Relaxed surfaces of TiLi3Ni7O11 (P1)

Miller indices refer to the conventional cell with roughly a = 5.1 Å, b = 5.1 Å, c = 7.7 Å, alpha = 83.7°, beta = 90.0°, gamma = 80.4°. A slab's termination, or an adsorbate's site, needn't be the most stable one. Unless it was free, the lattice is the bulk crystal's, which may come from another functional.

A (1-10) slab (12 Li, 28 Ni, 44 O and 4 Ti atoms, net moment 2 μB), relaxed in r2SCAN with the first 32 atoms held:
88
Lattice="7.6619 0 0 0.3935 7.6877 0 0 0 27.4844" pbc="T T F"
O 2.727 1.418 11.424
Ni 1.556 3.172 11.583
O 0.435 4.844 11.655
Li 6.979 6.659 11.843
O 5.367 0.692 11.994
Ni 4.302 2.44 12.197
O 3.132 4.143 12.479
Ni 2.011 5.877 12.475
O 0.868 7.602 12.715
Ni 7.027 1.656 12.751
O 5.946 3.424 12.845
Ni 4.835 5.18 13.081
O 3.653 6.884 13.121
Ni 2.145 0.914 13.377
O 1.091 2.666 13.53
Li 7.551 4.374 13.597
O 6.453 6.151 13.888
Li 4.855 0.179 13.977
O 3.742 1.926 14.138
Ni 2.631 3.659 14.287
O 1.442 5.457 14.408
Ti 8.002 7.045 14.534
O 6.542 1.128 14.692
Ni 5.371 2.882 14.852
O 4.251 4.553 14.923
Li 3.132 6.369 15.112
O 1.521 0.401 15.262
Ni 0.455 2.149 15.465
O 6.947 3.853 15.748
Ni 5.826 5.586 15.744
Ni 3.18 1.366 16.02
O 4.683 7.311 15.984
O 6.668 7.141 7.308
Li 5.105 1 7.45
O 3.915 2.688 7.702
Ni 2.791 4.293 7.845
O 1.666 5.942 7.927
Ti 0.563 7.409 8.115
O 6.453 2.011 8.287
Ni 5.394 3.537 8.412
O 4.421 5.118 8.462
O 1.444 1.077 8.561
Li 3.273 6.786 8.68
Ni 0.42 2.718 8.943
Ni 5.92 6.255 9.025
O 6.931 4.408 9.225
O 4.304 0.216 9.404
Ni 3.157 1.923 9.377
O 2.03 3.648 9.563
Ni 1.039 5.427 9.825
O 7.557 7.166 9.87
Ni 5.969 1.231 10.09
O 4.896 2.978 10.338
Li 3.772 4.669 10.373
O 2.655 6.43 10.613
Li 1.042 0.483 10.762
O 7.577 2.216 10.876
Ni 6.458 3.973 11.036
O 5.306 5.774 11.149
Ti 4.222 7.333 11.264
O 2.088 3.133 16.106
Ni 0.99 4.868 16.35
O 7.475 6.584 16.392
Ni 5.948 0.625 16.63
O 4.874 2.363 16.782
Li 3.655 4.085 16.869
O 2.635 5.882 17.119
Li 1.417 7.55 17.19
O 7.536 1.631 17.388
Ni 6.434 3.373 17.569
O 5.313 5.207 17.727
Ti 4.193 6.786 17.845
O 2.728 0.84 18.011
Ni 1.515 2.546 18.184
O 0.401 4.248 18.284
Li 7.057 6.073 18.276
O 5.316 0.157 18.554
Ni 4.284 1.944 18.684
O 3.067 3.593 18.884
Ni 1.954 5.284 18.911
Ni 7.022 0.88 19.206
O 0.841 6.875 19.223
O 5.799 3.001 19.396
Ni 4.617 4.553 19.477
O 3.536 6.246 19.634
Ni 1.97 0.213 19.79
O 0.912 1.789 19.947
Li 7.553 3.315 20.014

A (1-10) slab (12 Li, 28 Ni, 44 O and 4 Ti atoms, net moment 2.2 μB), relaxed in r2SCAN with the first 32 atoms held:
88
Lattice="7.6619 0 0 0.3935 7.6877 0 0 0 27.4844" pbc="T T F"
O 2.727 1.418 11.424
Ni 1.556 3.172 11.583
O 0.435 4.844 11.655
Li 6.979 6.659 11.843
O 5.367 0.692 11.994
Ni 4.302 2.44 12.197
O 3.132 4.143 12.479
Ni 2.011 5.877 12.475
O 0.868 7.602 12.715
Ni 7.027 1.656 12.751
O 5.946 3.424 12.845
Ni 4.835 5.18 13.081
O 3.653 6.884 13.121
Ni 2.145 0.914 13.377
O 1.091 2.666 13.53
Li 7.551 4.374 13.597
O 6.453 6.151 13.888
Li 4.855 0.179 13.977
O 3.742 1.926 14.138
Ni 2.631 3.659 14.287
O 1.442 5.457 14.408
Ti 8.002 7.045 14.534
O 6.542 1.128 14.692
Ni 5.371 2.882 14.852
O 4.251 4.553 14.923
Li 3.132 6.369 15.112
O 1.521 0.401 15.262
Ni 0.455 2.149 15.465
O 6.947 3.853 15.748
Ni 5.826 5.586 15.744
Ni 3.18 1.366 16.02
O 4.683 7.311 15.984
O 6.654 7.144 7.304
Li 5.058 0.989 7.478
O 3.905 2.69 7.679
Ni 2.779 4.302 7.835
O 1.683 6.002 7.924
Ti 0.538 7.435 8.107
O 6.488 1.998 8.288
Ni 5.391 3.525 8.396
O 4.422 5.098 8.456
O 1.345 1.202 8.555
Li 3.304 6.726 8.721
Ni 0.374 2.761 8.909
Ni 5.903 6.262 9.021
O 6.979 4.349 9.136
O 4.299 0.214 9.382
Ni 3.152 1.936 9.381
O 1.94 3.625 9.5
Ni 1.026 5.438 9.834
O 7.547 7.165 9.857
Ni 5.952 1.229 10.099
O 4.817 2.93 10.289
Li 3.798 4.666 10.419
O 2.658 6.433 10.594
Li 1.03 0.488 10.797
O 7.564 2.207 10.865
Ni 6.443 3.975 11.02
O 5.306 5.779 11.119
Ti 4.211 7.336 11.289
O 2.082 3.128 16.12
Ni 0.989 4.867 16.353
O 7.476 6.587 16.387
Ni 5.945 0.626 16.633
O 4.865 2.356 16.779
Li 3.655 4.082 16.871
O 2.636 5.882 17.118
Li 1.417 7.551 17.196
O 7.535 1.63 17.387
Ni 6.433 3.373 17.575
O 5.315 5.206 17.729
Ti 4.193 6.784 17.848
O 2.729 0.84 18.011
Ni 1.517 2.548 18.18
O 0.409 4.253 18.29
Li 7.059 6.073 18.279
O 5.318 0.157 18.554
Ni 4.285 1.946 18.686
O 3.068 3.594 18.885
Ni 1.956 5.286 18.913
Ni 7.022 0.886 19.207
O 0.844 6.879 19.221
O 5.795 2.997 19.412
Ni 4.619 4.551 19.482
O 3.537 6.247 19.635
Ni 1.972 0.217 19.789
O 0.915 1.795 19.941
Li 7.552 3.319 20.015

A (111) slab (18 Li, 42 Ni, 66 O and 6 Ti atoms), relaxed in r2SCAN with the first 52 atoms held:
132
Lattice="6.5634 0 0 1.3281 16.79 0 0 0 25.3833" pbc="T T F"
Ni 3.888 2.357 10.794
O 5.916 6.558 10.844
Ni 1.271 10.752 10.794
O 3.299 14.953 10.844
O 3.836 4.398 11.045
O 1.218 12.793 11.045
Li 1.833 0.25 11.109
Li 5.779 8.645 11.109
Li 3.832 6.472 11.448
Li 1.215 14.867 11.448
O 1.912 2.3 11.505
O 5.857 10.695 11.505
O 6.418 0.2 11.72
Ni 1.909 4.337 11.747
O 3.8 8.595 11.72
Ni 5.855 12.732 11.747
Ni 6.489 2.185 12.058
O 1.802 6.375 12.052
Ni 3.871 10.58 12.058
O 5.747 14.77 12.052
Ni 4.524 0.016 12.433
O 6.48 4.271 12.404
Ni 1.906 8.411 12.433
O 3.862 12.666 12.404
Ti 6.474 6.329 12.648
Ti 3.856 14.724 12.648
O 4.439 2.085 12.722
O 1.822 10.48 12.722
Ni 4.497 4.142 12.982
O 6.483 8.234 13
Ni 1.879 12.537 12.982
O 3.865 16.629 13
Ni 2.57 1.97 13.347
O 4.61 6.183 13.283
Ni 6.516 10.365 13.347
O 1.992 14.578 13.283
O 2.57 4.011 13.647
Ni 4.518 8.238 13.612
O 6.516 12.406 13.647
Ni 1.9 16.633 13.612
O 0.725 1.877 13.927
Li 2.559 6.068 13.943
O 4.671 10.272 13.927
Li 6.505 14.463 13.943
Ni 0.588 3.927 14.289
O 2.616 8.128 14.339
Ni 4.534 12.322 14.289
O 6.562 16.523 14.339
O 0.536 5.968 14.539
O 4.481 14.363 14.539
Li 5.096 1.82 14.603
Li 2.479 10.215 14.603
O 2.399 5.214 7.394
O 6.344 13.609 7.394
Li 2.286 7.205 7.614
Li 6.232 15.6 7.615
Li 0.525 5.205 7.998
Li 4.47 13.599 7.997
O 4.945 0.808 8.058
O 2.327 9.203 8.058
Ni 5.061 2.748 8.321
O 7.052 7.196 8.329
Ni 2.443 11.143 8.321
O 4.434 15.59 8.33
O 5.103 4.728 8.481
O 2.485 13.123 8.481
Ni 3.156 0.647 8.626
Ni 7.102 9.042 8.626
O 3.164 2.597 8.889
Ti 3.18 4.86 8.882
O 7.109 10.992 8.888
Ti 7.125 13.255 8.882
Ni 5.24 6.877 8.994
Ni 2.622 15.272 8.994
O 1.318 0.563 9.16
O 5.263 8.958 9.16
O 3.285 6.753 9.422
O 7.231 15.148 9.423
Ni 1.287 2.538 9.585
Ni 5.233 10.933 9.585
Ni 5.855 0.408 9.777
O 1.364 4.588 9.777
Ni 3.237 8.803 9.777
O 5.31 12.983 9.776
O 5.91 2.411 10.087
Ni 1.265 6.69 10.121
O 3.292 10.806 10.087
Ni 5.21 15.085 10.121
Li 5.787 4.505 10.423
Li 3.168 12.901 10.424
O 3.966 0.335 10.496
O 1.348 8.73 10.496
O 5.133 3.874 14.936
Li 7.192 8.074 14.926
O 2.515 12.269 14.936
Li 4.575 16.469 14.925
Ni 5.169 5.9 15.22
Ni 2.551 14.295 15.22
O 3.082 1.752 15.328
O 7.028 10.147 15.328
O 5.052 7.966 15.527
O 2.434 16.361 15.527
Ni 3.188 3.745 15.59
Ni 7.134 12.14 15.59
Ni 1.189 1.601 15.844
Ni 5.135 9.996 15.844
O 3.144 5.793 15.977
O 7.09 14.188 15.977
O 1.196 3.647 16.189
O 5.142 12.042 16.189
Ni 1.192 5.741 16.418
Ti 3.183 7.885 16.398
Ni 5.138 14.136 16.418
Ti 7.128 16.28 16.397
O 5.897 1.462 16.582
O 3.279 9.857 16.582
Ni 5.89 3.519 16.781
O 1.294 7.854 16.848
Ni 3.273 11.914 16.781
O 5.24 16.249 16.848
Ni 3.977 1.494 17.023
Ni 1.36 9.889 17.023
O 5.926 5.465 17.094
O 3.308 13.86 17.094
Li 5.887 7.415 17.337
Li 3.27 15.81 17.336
O 4.071 3.42 17.445
O 1.453 11.815 17.445
Ni 4.057 5.401 17.716
Ni 1.439 13.797 17.716
O 3.977 7.318 17.918
O 1.359 15.713 17.918

A (101) slab (18 Li, 42 Ni, 66 O and 6 Ti atoms), relaxed in r2SCAN with the first 44 atoms held:
132
Lattice="10.1128 0 0 -5.088 9.276 0 0 0 26.5766" pbc="T T F"
O 0.696 3.653 11.525
O 5.752 3.653 11.525
Ni -4.376 8.317 11.455
Ni 0.68 8.317 11.455
Li -0.18 5.539 11.809
Li 4.876 5.539 11.809
O -0.264 0.835 11.882
O 4.793 0.835 11.882
Ni -1.014 2.739 12.157
Ni 4.043 2.739 12.157
O -1.03 7.393 12.206
O 4.026 7.393 12.206
O -1.939 4.556 12.58
O 3.117 4.556 12.58
Ni -1.872 9.237 12.59
Ni 3.184 9.237 12.59
O 2.336 1.901 12.945
O 7.393 1.901 12.945
Ni -2.707 6.449 12.892
Ni 2.35 6.449 12.892
Ti 1.508 3.626 13.245
Ti 6.564 3.626 13.245
O -3.488 8.332 13.273
O 1.568 8.332 13.273
Ni 0.703 0.89 13.726
Ni 5.759 0.89 13.726
O 0.696 5.483 13.677
O 5.752 5.483 13.677
O -0.124 2.774 13.983
O 4.932 2.774 13.983
Ni -0.198 7.364 14.046
Ni 4.859 7.364 14.046
O -1 9.188 14.34
O 4.056 9.188 14.34
Ni -1.038 4.57 14.429
Ni 4.018 4.57 14.429
Li 3.219 1.816 14.788
Li 8.276 1.816 14.788
O -1.839 6.409 14.855
O 3.217 6.409 14.855
O 2.294 3.689 15.108
O 7.351 3.689 15.108
Li -2.699 8.295 15.122
Li 2.358 8.295 15.122
O -0.252 6.585 7.442
O 4.805 6.585 7.442
Ni -0.427 2.025 7.51
Ni 4.629 2.025 7.51
O -1.142 3.712 7.771
O 3.915 3.712 7.771
Li -1.189 8.247 7.788
Li 3.868 8.247 7.788
O 3.245 0.857 8.03
O 8.302 0.857 8.03
Ni -1.806 5.553 8.08
Ni 3.251 5.553 8.08
O -2.742 7.382 8.492
O 2.314 7.382 8.492
Ni 2.36 2.848 8.553
Ni 7.416 2.848 8.553
O 1.543 4.701 8.826
O 6.6 4.701 8.826
Ti 0.677 6.428 8.937
Ti 5.734 6.428 8.937
Ni -3.447 9.246 8.853
Ni 1.61 9.246 8.853
O 0.752 1.787 8.985
O 5.809 1.787 8.985
Ni -0.136 3.743 9.607
Ni 4.92 3.743 9.607
O -0.066 8.319 9.561
O 4.991 8.319 9.561
Ni 4.1 0.885 9.93
Ni 9.156 0.885 9.93
O -0.902 5.601 9.891
O 4.154 5.601 9.891
O 3.328 2.699 10.273
O 8.385 2.699 10.273
Ni -1.833 7.366 10.345
Ni 3.224 7.366 10.345
Li 2.394 4.685 10.703
Li 7.45 4.685 10.703
O -2.63 9.232 10.728
O 2.426 9.232 10.728
O -3.522 6.543 11.048
O 1.534 6.543 11.048
Li 1.625 1.851 11.051
Li 6.682 1.851 11.051
O 1.498 0.832 15.628
O 6.555 0.832 15.628
Ni 1.477 5.512 15.558
Ni 6.533 5.512 15.558
Li 0.65 2.67 15.869
Li 5.707 2.67 15.869
O 0.526 7.329 15.947
O 5.582 7.329 15.947
Ni -0.238 9.221 16.239
Ni 4.819 9.221 16.239
O -0.243 4.611 16.279
O 4.814 4.611 16.279
O 3.931 1.738 16.646
O 8.988 1.738 16.646
Ni -1.083 6.442 16.711
Ni 3.974 6.442 16.711
Ni -1.893 3.603 17.002
Ni 3.163 3.603 17.002
O -2.001 8.303 17.119
O 3.056 8.303 17.119
Ti 2.322 0.869 17.491
Ti 7.379 0.869 17.491
O -2.747 5.504 17.511
O 2.31 5.504 17.511
Ni -3.658 7.338 17.742
Ni 1.398 7.338 17.742
O 1.407 2.624 17.788
O 6.463 2.624 17.788
O 0.659 0.052 18.115
O 5.716 0.052 18.115
Ni 0.636 4.533 18.072
Ni 5.693 4.533 18.072
Ni -0.199 1.805 18.447
Ni 4.857 1.805 18.447
O -0.172 6.383 18.473
O 4.885 6.383 18.473
O -0.865 3.521 18.732
O 4.191 3.521 18.732
Li -0.911 8.395 18.77
Li 4.145 8.395 18.77
O 3.365 0.906 19.038
O 8.422 0.906 19.038
Li -1.557 5.216 19.051
Li 3.5 5.216 19.051

A (01-1) slab (18 Li, 42 Ni, 66 O and 6 Ti atoms), relaxed in r2SCAN with the first 48 atoms held:
132
Lattice="10.0646 0 0 -4.4015 9.5875 0 0 0 26.3577" pbc="T T F"
Li 3.287 1.473 11.026
Li 8.319 1.473 11.026
O -0.104 2.676 11.341
O 4.929 2.676 11.341
Li 1.582 3.831 11.42
Li 6.615 3.831 11.42
O -1.762 4.893 11.699
O 3.271 4.893 11.699
Ni -0.123 6.131 11.809
Ni 4.909 6.131 11.809
O 1.523 7.312 12.029
O 6.555 7.312 12.029
Ni -1.865 8.476 12.171
Ni 3.167 8.476 12.171
Ni 0.846 1.278 12.542
Ni 5.878 1.278 12.542
O -0.145 9.562 12.469
O 4.887 9.562 12.469
O 2.541 2.416 12.758
O 7.574 2.416 12.758
Ti -0.948 3.523 12.864
Ti 4.084 3.523 12.864
O 0.657 4.734 13.092
O 5.69 4.734 13.092
Ni -2.681 5.9 13.251
Ni 2.352 5.9 13.251
O -0.925 7.123 13.415
O 4.108 7.123 13.415
Ni 0.678 8.267 13.651
Ni 5.71 8.267 13.651
O -2.765 9.406 13.714
O 2.267 9.406 13.714
Ni 3.304 0.985 13.995
Ni 8.337 0.985 13.995
O -0.121 2.223 14.114
O 4.911 2.223 14.114
Li 1.587 3.343 14.381
Li 6.619 3.343 14.381
O -1.756 4.524 14.49
O 3.276 4.524 14.49
Ni -0.119 5.699 14.734
Ni 4.913 5.699 14.734
O 1.492 6.918 14.841
O 6.524 6.918 14.841
Li -1.891 8.054 15.017
Li 3.142 8.054 15.017
O -0.249 9.257 15.331
O 4.783 9.257 15.331
O 0.843 5.668 7.394
O 5.875 5.668 7.394
Li -2.583 6.732 7.591
Li 2.45 6.732 7.591
O -0.872 7.953 7.77
O 4.16 7.953 7.77
Ni 0.716 9.132 7.946
Ni 5.748 9.132 7.946
O 1.689 0.708 8.148
O 6.721 0.708 8.148
Ni 3.292 1.86 8.308
Ni 8.324 1.86 8.308
O -0.087 2.929 8.562
O 4.945 2.93 8.562
Ni 1.545 4.301 8.568
Ni 6.578 4.301 8.568
Ti -0.134 6.437 8.649
Ti 4.898 6.437 8.649
O -1.746 5.429 8.755
O 3.287 5.429 8.755
O -3.553 7.752 9.096
O 1.48 7.752 9.096
Ni -1.86 8.865 9.266
Ni 3.173 8.865 9.266
O 4.258 0.536 9.432
O 9.29 0.536 9.432
Ni 0.808 1.689 9.652
Ni 5.84 1.689 9.652
O 2.363 2.873 9.69
O 7.395 2.873 9.69
Ni -0.955 4.02 9.982
Ni 4.077 4.02 9.982
O 0.641 5.237 10.132
O 5.674 5.237 10.132
Li -2.637 6.35 10.384
Li 2.396 6.35 10.384
O -0.979 7.58 10.58
O 4.053 7.58 10.58
Ni 0.67 8.674 10.751
Ni 5.702 8.674 10.751
O 1.62 0.354 10.854
O 6.652 0.354 10.854
Li 0.808 0.817 15.357
Li 5.84 0.817 15.357
O 2.5 1.885 15.677
O 7.532 1.885 15.677
Ni -0.926 3.108 15.786
Ni 4.106 3.108 15.786
O 0.709 4.309 16.019
O 5.742 4.309 16.019
Ni 2.386 5.469 16.139
Ni 7.418 5.469 16.139
O -0.914 6.57 16.424
O 4.118 6.57 16.424
Ni 0.703 7.85 16.545
Ni 5.735 7.85 16.545
O -2.679 9.006 16.8
O 2.354 9.006 16.8
Ti 3.305 0.501 16.977
Ti 8.337 0.501 16.977
O -0.109 1.722 17.119
O 4.923 1.722 17.119
Ni 1.55 2.874 17.265
Ni 6.582 2.874 17.265
O -1.798 4.134 17.443
O 3.234 4.134 17.443
Ni -0.085 5.237 17.598
Ni 4.947 5.237 17.598
O 1.616 6.417 17.748
O 6.648 6.417 17.748
Ni -1.83 7.573 17.825
Ni 3.202 7.573 17.825
O -0.28 8.769 18.066
O 4.752 8.769 18.066
Li 0.812 0.389 18.216
Li 5.844 0.389 18.216
O 2.535 1.543 18.407
O 7.568 1.543 18.407
Ni -0.962 2.733 18.595
Ni 4.07 2.733 18.595
O 0.539 3.888 18.797
O 5.571 3.888 18.797
Li 2.06 4.926 18.825
Li 7.093 4.926 18.825
